Relaxed structures: Fm-3m ThN(100) on Fm-3m InTe(111)

6 cells of ThN(100) on 5 of InTe(111), with [01-1] along [1-21]; the film is strained by +4.0% and +0.1% in the plane and −1.2% along its normal. The learned potential PET-MAD placed the film on the substrate, for up to three pairs of terminations. DFT then relaxed up to 6 Å on each side of the interface, with the rest of the substrate held and the rest of the film rigid, and the same atoms of each slab alone.

The interface (20 In, 30 N, 20 Te and 30 Th atoms), relaxed in r2SCAN+rVV10:
100
Lattice="0 7.5903 0 -10.9557 -3.7952 0 0 0 40.32" pbc="T T F"
In -10.949 -1.264 7.432
In -6.567 -1.264 7.432
In -8.758 2.531 7.432
In -4.376 2.531 7.432
In -2.185 6.326 7.432
Te -8.764 -2.531 9.377
Te -6.573 1.264 9.377
Te -2.19 1.264 9.377
Te -4.381 5.059 9.377
Te 0.001 5.06 9.377
In -8.763 -0.003 11.178
In -4.38 -0.002 11.178
In -10.954 3.793 11.178
In -6.572 3.793 11.178
In -2.189 3.793 11.178
Te -6.573 -1.265 13.003
Te -8.764 2.53 13.003
Te -4.382 2.53 13.003
Te 0 2.53 13.003
Te -2.191 6.325 13.003
In -8.764 -2.53 14.793
In -6.573 1.265 14.793
In -2.191 1.265 14.793
In -4.382 5.06 14.793
In 0 5.06 14.793
Te -4.406 -0.065 16.529
Te -8.803 -0.049 16.503
Te -6.592 3.819 16.492
Te -2.227 3.826 16.486
Te -0.018 7.531 16.511
In -8.721 2.473 18.349
In -6.645 -1.277 18.392
In -4.405 2.519 18.39
In -0.094 2.468 18.354
In -2.169 6.312 18.39
Te -8.784 -2.544 20.081
Te -0.048 5.04 20.08
Te -4.412 5.255 20.092
Te -6.663 1.162 20.286
Te -2.183 1.153 20.286
Th -4.427 -0.121 22.733
Th -8.136 -0.509 22.758
Th -7.988 3.368 22.794
Th -0.846 3.366 22.791
Th -4.418 3.53 22.846
Th -0.698 7.079 22.757
N -6.474 5.29 23.137
N -2.342 5.291 23.139
N -9.952 -2.101 23.168
N -9.839 1.7 23.168
N -6.055 1.79 23.228
N -2.767 1.806 23.23
N -4.418 -0.299 25.15
N -8.091 -0.373 25.21
N -0.749 7.217 25.212
N -8.056 3.442 25.266
N -0.777 3.442 25.274
N -4.419 3.524 25.303
Th -9.904 -2.265 25.471
Th -9.886 1.532 25.471
Th -2.585 1.549 25.489
Th -6.251 1.55 25.491
Th -6.236 5.385 25.457
Th -2.6 5.387 25.456
N -9.896 -2.229 27.992
Th -8.07 -0.331 27.992
Th -4.418 -0.331 27.992
N -9.896 1.567 27.992
N -6.244 1.567 27.992
N -2.592 1.567 27.992
Th -8.07 3.464 27.992
Th -4.418 3.464 27.992
Th -0.766 3.464 27.992
N -6.244 5.362 27.992
N -2.592 5.362 27.992
Th -0.766 7.259 27.992
Th -9.893 -2.23 30.465
Th -9.893 1.565 30.465
Th -6.241 1.565 30.465
Th -2.589 1.565 30.465
Th -6.241 5.36 30.465
Th -2.589 5.36 30.465
N -8.068 -0.331 30.606
N -4.416 -0.332 30.606
N -8.068 3.464 30.606
N -4.416 3.464 30.606
N -0.764 3.464 30.606
N -0.764 7.259 30.606
N -9.893 -2.225 32.879
Th -8.067 -0.335 32.945
Th -4.415 -0.335 32.945
N -9.893 1.57 32.879
N -6.241 1.57 32.879
N -2.589 1.57 32.879
Th -8.067 3.46 32.945
Th -4.415 3.46 32.945
Th -0.764 3.46 32.945
N -6.241 5.365 32.879
N -2.589 5.365 32.879
Th -0.764 7.255 32.945

The strained slab of Fm-3m ThN(100) alone (30 N and 30 Th atoms), relaxed in r2SCAN+rVV10:
60
Lattice="0 7.5903 0 -10.9557 -3.7952 0 0 0 23.04" pbc="T T F"
N -9.864 -2.058 6.508
N -6.22 -1.801 6.508
Th -8.002 -0.027 6.519
Th -4.427 -0.023 6.519
Th -0.699 -0.028 6.518
N -6.21 1.74 6.506
N -9.873 1.996 6.508
N -2.569 1.995 6.508
Th -8.08 3.773 6.519
Th -4.352 3.767 6.518
Th -0.776 3.772 6.518
N -2.56 5.534 6.508
N -8.043 -0.022 8.887
N -4.387 -0.028 8.886
N -0.74 -0.022 8.886
N -8.039 3.768 8.886
N -4.392 3.773 8.886
N -0.735 3.768 8.885
Th -9.864 -1.911 9.028
Th -6.219 -1.935 9.028
Th -9.87 1.859 9.028
Th -6.213 1.884 9.028
Th -2.567 1.859 9.028
Th -2.56 5.679 9.028
N -9.867 -1.923 11.52
N -6.215 -1.923 11.52
Th -8.041 -0.025 11.52
Th -4.389 -0.025 11.52
Th -0.737 -0.025 11.52
N -9.867 1.872 11.52
N -6.215 1.872 11.52
N -2.563 1.872 11.52
Th -8.041 3.77 11.52
Th -4.389 3.77 11.52
Th -0.737 3.77 11.52
N -2.563 5.667 11.52
Th -9.864 -1.925 13.993
Th -6.212 -1.925 13.993
Th -9.864 1.87 13.993
Th -6.212 1.87 13.993
Th -2.561 1.87 13.993
Th -2.561 5.665 13.993
N -8.04 -0.026 14.135
N -4.388 -0.026 14.135
N -0.736 -0.026 14.135
N -8.04 3.769 14.135
N -4.388 3.769 14.135
N -0.736 3.769 14.135
N -9.864 -1.92 16.407
N -6.212 -1.92 16.407
N -9.864 1.875 16.407
N -6.212 1.875 16.407
N -2.56 1.875 16.407
N -2.56 5.67 16.407
Th -8.039 -0.029 16.473
Th -4.387 -0.029 16.473
Th -0.735 -0.029 16.473
Th -8.039 3.766 16.473
Th -4.387 3.766 16.473
Th -0.735 3.766 16.473

The interface (20 In, 30 N, 20 Te and 30 Th atoms), relaxed in r2SCAN+rVV10:
100
Lattice="0 7.5903 0 -10.9557 -3.7952 0 0 0 40.32" pbc="T T F"
Te -8.767 -2.545 7.347
Te -6.576 1.25 7.347
Te -2.194 1.25 7.347
Te -4.385 5.045 7.347
Te -0.003 5.045 7.347
In -8.765 -0.016 8.728
In -4.383 -0.016 8.728
In -6.574 3.779 8.728
In -2.191 3.779 8.728
In 0 7.574 8.728
Te -6.575 -1.262 10.824
Te -8.766 2.534 10.824
Te -4.384 2.534 10.824
Te -0.002 2.533 10.824
Te -2.193 6.329 10.824
In -8.764 -2.53 12.489
In -6.573 1.265 12.489
In -2.191 1.265 12.489
In -4.382 5.06 12.489
In 0 5.06 12.489
Te -8.764 0 14.278
Te -4.382 0 14.278
Te 0 0 14.278
Te -6.573 3.795 14.278
Te -2.191 3.795 14.278
In -4.402 2.554 16.085
In -0.003 2.56 16.059
In -6.48 -1.313 16.218
In -8.872 2.487 16.211
In -2.225 6.229 16.291
Te -2.174 1.353 18.043
Te -8.828 -2.408 18.209
Te -6.562 1.357 18.194
Te -10.878 1.373 19.897
In -4.335 0.699 20.02
In -7.153 3.601 20.041
Te -4.554 5.217 19.998
In -8.267 -0.163 20.119
In -0.063 0.659 20.07
In -2.218 3.299 20.314
Th -7.478 -1.792 23.062
Th -7.542 2.17 23.103
Th -3.921 2.208 23.091
Th -0.249 2.498 23.057
Th -3.847 6.146 23.087
Th -0.234 6.153 23.069
N -2.208 0.282 23.36
N -5.599 0.423 23.388
N -9.582 0.466 23.401
N -5.866 3.981 23.395
N -9.148 4.063 23.379
N -1.925 4.45 23.354
N -7.539 -1.588 25.458
N -7.539 2.236 25.53
N -3.913 2.243 25.513
N -0.221 2.312 25.458
N -3.869 6.075 25.519
N -0.236 6.094 25.55
Th -5.73 0.316 25.734
Th -9.352 0.357 25.729
Th -2.037 0.428 25.721
Th -5.691 4.133 25.741
Th -9.382 4.17 25.725
Th -2.076 4.189 25.714
Th -7.538 -1.531 28.234
N -9.364 0.367 28.234
N -5.712 0.367 28.234
N -2.06 0.367 28.234
Th -7.538 2.265 28.234
Th -3.886 2.264 28.234
Th -0.234 2.264 28.234
N -9.364 4.162 28.234
N -5.712 4.162 28.234
N -2.06 4.162 28.234
Th -3.886 6.06 28.234
Th -0.234 6.06 28.234
Th -9.361 0.365 30.707
Th -5.71 0.365 30.707
Th -2.058 0.365 30.707
Th -9.361 4.16 30.707
Th -5.71 4.16 30.707
Th -2.058 4.16 30.707
N -7.537 -1.531 30.849
N -7.537 2.264 30.849
N -3.885 2.264 30.849
N -0.233 2.264 30.849
N -3.885 6.059 30.849
N -0.233 6.059 30.849
N -9.361 0.37 33.121
N -5.709 0.37 33.121
N -2.057 0.37 33.121
N -9.361 4.165 33.121
N -5.709 4.165 33.121
N -2.057 4.165 33.121
Th -7.536 -1.535 33.187
Th -7.536 2.26 33.187
Th -3.884 2.26 33.187
Th -0.232 2.26 33.187
Th -3.884 6.056 33.187
Th -0.232 6.056 33.187
